Relaxed structures: F-43m ZnSe(100) on P42/nmc ZrO2(001)

4 cells of ZnSe(100) on 5 of ZrO2(001), with [01-1] along [120]; the film is strained by +0.7% and +0.7% in the plane and −0.8% along its normal. The learned potential PET-MAD placed the film on the substrate, for up to three pairs of terminations. DFT then relaxed up to 6 Å on each side of the interface, with the rest of the substrate held and the rest of the film rigid, and the same atoms of each slab alone.

The strained slab of F-43m ZnSe(100) alone (28 Se and 28 Zn atoms), relaxed in r2SCAN+rVV10:
56
Lattice="3.5958 7.1917 0 -7.1917 3.5958 0 0 0 30.24" pbc="T T F"
Zn -6.284 5.273 6.525
Zn -0.89 7.071 6.525
Se -1.101 2.681 6.646
Se -4.275 4.268 6.646
Se 1.119 6.066 6.646
Se -2.899 8.075 6.646
Zn 0.01 4.373 8.098
Zn -3.586 6.171 8.098
Zn 1.808 7.969 8.098
Zn -1.788 9.767 8.098
Se -1.783 5.283 9.521
Se -5.39 7.056 9.521
Se 0.003 8.854 9.521
Se -3.58 10.677 9.521
Zn -2.685 3.472 10.91
Zn -6.281 5.269 10.927
Zn -0.887 7.067 10.927
Zn -4.483 8.865 10.91
Se -0.888 2.571 12.316
Se -4.484 4.369 12.316
Se 0.909 6.166 12.316
Se -2.686 7.964 12.316
Zn 0.011 4.369 13.717
Zn -3.585 6.166 13.717
Zn 1.808 7.964 13.717
Zn -1.787 9.762 13.717
Se -1.788 5.267 15.117
Se -5.383 7.065 15.117
Se 0.011 8.863 15.117
Se -3.585 10.661 15.117
Zn -2.686 3.47 16.518
Zn -6.282 5.267 16.518
Zn -0.888 7.065 16.518
Zn -4.484 8.863 16.518
Se -0.888 2.571 17.918
Se -4.484 4.369 17.918
Se 0.909 6.166 17.918
Se -2.686 7.964 17.918
Zn 0.011 4.369 19.319
Zn -3.585 6.166 19.319
Zn 1.808 7.964 19.319
Zn -1.787 9.762 19.319
Se -1.798 5.269 20.721
Se -5.376 7.06 20.72
Se 0.018 8.858 20.72
Se -3.596 10.663 20.721
Zn -2.687 3.466 22.139
Zn -6.284 5.265 22.138
Zn -0.89 7.063 22.138
Zn -4.485 8.859 22.139
Se -0.785 2.776 23.591
Se -4.588 4.161 23.589
Se 0.806 5.959 23.589
Se -2.583 8.169 23.591
Zn -3.589 6.167 23.7
Zn 1.805 7.965 23.7

The interface (70 O, 28 Se, 28 Zn and 35 Zr atoms), relaxed in r2SCAN+rVV10:
161
Lattice="3.5958 7.1917 0 -7.1917 3.5958 0 0 0 51.84" pbc="T T F"
O -5.412 3.603 6.626
O -1.817 3.603 6.626
O 1.779 3.603 6.626
O -1.817 7.199 6.626
O 1.779 7.199 6.626
Zr -1.815 1.804 7.574
Zr -5.41 5.4 7.574
Zr -1.815 5.4 7.574
Zr 1.781 5.4 7.574
Zr -1.815 8.995 7.574
O -3.612 1.808 8.511
O -0.016 1.808 8.511
O -3.612 5.404 8.511
O -0.016 5.404 8.511
O -3.612 9 8.511
O -5.41 3.605 9.243
O -1.815 3.605 9.243
O 1.781 3.605 9.243
O -1.815 7.201 9.243
O 1.781 7.201 9.243
Zr -3.615 3.597 10.214
Zr -0.019 3.597 10.214
Zr -3.615 7.193 10.214
Zr -0.019 7.193 10.214
Zr 3.577 7.193 10.214
O -0.006 1.799 11.219
O -3.602 5.395 11.219
O -0.006 5.395 11.219
O -3.602 8.991 11.219
O -0.006 8.991 11.219
O -5.395 3.596 11.823
O -1.799 3.596 11.823
O 1.796 3.596 11.823
O -1.8 7.192 11.823
O 1.796 7.192 11.823
Zr -1.798 1.798 12.833
Zr -5.394 5.394 12.833
Zr -1.798 5.394 12.833
Zr 1.798 5.394 12.833
Zr -1.798 8.99 12.833
O -3.596 1.798 13.874
O 0 1.798 13.874
O -3.596 5.394 13.874
O 0 5.394 13.874
O -3.596 8.99 13.874
O -5.394 3.596 14.393
O -1.798 3.596 14.393
O 1.798 3.596 14.393
O -1.798 7.192 14.393
O 1.798 7.192 14.393
Zr 0 0 15.434
Zr -3.596 3.596 15.434
Zr 0 3.596 15.434
Zr -3.596 7.192 15.434
Zr 0 7.192 15.434
O -3.596 1.798 16.475
O 0 1.798 16.475
O -3.596 5.394 16.475
O 0 5.394 16.475
O -3.596 8.99 16.475
O -5.394 3.596 16.993
O -1.798 3.596 16.993
O 1.798 3.596 16.993
O -1.798 7.192 16.993
O 1.798 7.192 16.993
Zr -1.798 1.798 18.034
Zr -5.394 5.394 18.034
Zr -1.798 5.394 18.034
Zr 1.798 5.394 18.034
Zr -1.798 8.99 18.034
O -0.004 1.78 19.046
O -3.593 8.994 19.031
O -3.592 1.801 19.058
O -3.594 5.402 19.063
O -0.005 5.379 19.065
O -5.383 3.598 19.627
O 1.784 3.587 19.62
O -1.8 7.196 19.626
O 1.786 7.18 19.627
O -1.802 3.59 19.667
Zr -3.611 7.172 20.634
Zr -0.005 7.19 20.64
Zr -3.59 10.778 20.624
Zr -3.6 3.572 20.674
Zr -0.001 3.624 20.666
O -0.008 1.799 21.622
O -3.711 8.98 21.559
O -0.054 8.971 21.642
O -3.584 5.378 21.671
O -0.041 5.41 21.665
O -5.461 3.544 22.285
O -5.378 7.202 22.271
O -1.817 7.169 22.299
O 1.771 7.231 22.324
O -1.813 3.595 22.402
Zr -5.472 5.379 23.154
Zr 1.885 5.425 23.228
Zr -1.822 5.423 23.313
Zr -1.687 8.939 23.305
Zr -1.73 1.795 23.366
O -3.55 9.046 24.111
O -3.537 2.021 24.241
O 0.112 2.026 24.227
O 0.05 5.117 24.243
O -3.792 5.184 24.301
Se -1.923 7.154 25.615
Se 2.087 7.281 25.705
Zn 0.069 5.933 26.065
Zn -3.772 5.749 26.184
Zn -3.209 10.265 27.073
Zn 0.998 8.457 27.497
Se -5.31 4.838 27.859
Se -1.733 3.367 27.995
Se -3.768 8.316 28.257
Se -0.039 6.571 28.503
Zn 0 2.357 29.416
Zn -3.563 3.983 29.506
Zn -1.933 7.625 29.655
Zn 1.895 5.807 29.761
Se -0.81 0.536 30.947
Se 0.903 3.974 31.014
Se -2.742 5.756 31.006
Se -0.892 9.42 30.957
Zn -0.889 4.915 32.38
Zn -4.485 6.713 32.38
Zn 0.909 8.511 32.38
Zn -2.687 10.309 32.38
Se -1.788 3.117 33.78
Se -5.384 4.915 33.78
Se 0.01 6.713 33.78
Se -3.586 8.511 33.78
Zn 0.01 2.218 35.181
Zn -3.586 4.016 35.181
Zn 1.808 5.814 35.181
Zn -1.788 7.612 35.181
Se 0.909 4.016 36.581
Se -2.687 5.814 36.581
Se 2.707 7.612 36.581
Se -0.889 9.41 36.581
Zn -0.889 4.915 37.982
Zn -4.485 6.713 37.982
Zn 0.909 8.511 37.982
Zn -2.687 10.309 37.982
Se -1.788 3.117 39.382
Se -5.384 4.915 39.382
Se 0.01 6.713 39.382
Se -3.586 8.511 39.382
Zn -0.009 2.227 40.775
Zn -3.567 4.006 40.777
Zn 1.826 5.804 40.777
Zn -1.807 7.62 40.775
Se 0.906 4.016 42.195
Se -2.688 5.815 42.195
Se 2.706 7.613 42.195
Se -0.892 9.41 42.195
Zn -6.062 3.569 43.499
Zn -0.668 5.367 43.499
Zn -4.712 6.27 43.499
Zn 0.682 8.068 43.499
Se -5.37 4.91 45.219
Se 0.024 6.708 45.219

The strained slab of F-43m ZnSe(100) alone (28 Se and 28 Zn atoms), relaxed in r2SCAN+rVV10:
56
Lattice="3.5958 7.1917 0 -7.1917 3.5958 0 0 0 33.6" pbc="T T F"
Se -2.691 5.798 6.745
Se 2.704 7.601 6.745
Zn -1.35 5.147 8.482
Zn -4.019 6.479 8.481
Zn 1.376 8.28 8.482
Zn -3.149 10.539 8.482
Se -1.784 3.115 9.791
Se -5.382 4.912 9.791
Se 0.012 6.711 9.79
Se -3.583 8.507 9.79
Zn 0.025 2.24 11.205
Zn -3.596 3.988 11.203
Zn 1.798 5.786 11.202
Zn -1.773 7.633 11.204
Se 0.912 4.014 12.613
Se -2.684 5.811 12.588
Se 2.709 7.608 12.588
Se -0.886 9.407 12.613
Zn -0.885 4.914 13.997
Zn -4.481 6.712 13.997
Zn 0.912 8.51 13.997
Zn -2.683 10.308 13.997
Se -1.784 3.116 15.398
Se -5.38 4.914 15.398
Se 0.014 6.712 15.398
Se -3.582 8.51 15.398
Zn 0.014 2.217 16.798
Zn -3.582 4.015 16.798
Zn 1.811 5.813 16.798
Zn -1.784 7.611 16.798
Se 0.912 4.015 18.199
Se -2.683 5.813 18.199
Se 2.71 7.611 18.199
Se -0.886 9.409 18.199
Zn -0.885 4.914 19.599
Zn -4.481 6.712 19.599
Zn 0.912 8.51 19.599
Zn -2.683 10.308 19.599
Se -1.784 3.116 21
Se -5.38 4.914 21
Se 0.014 6.712 21
Se -3.582 8.51 21
Zn -0.006 2.226 22.393
Zn -3.564 4.005 22.395
Zn 1.83 5.803 22.395
Zn -1.803 7.619 22.393
Se 0.909 4.015 23.813
Se -2.684 5.814 23.813
Se 2.709 7.612 23.813
Se -0.888 9.409 23.813
Zn -6.059 3.567 25.117
Zn -0.665 5.365 25.117
Zn -4.708 6.269 25.117
Zn 0.686 8.067 25.117
Se -5.366 4.909 26.837
Se 0.028 6.707 26.837
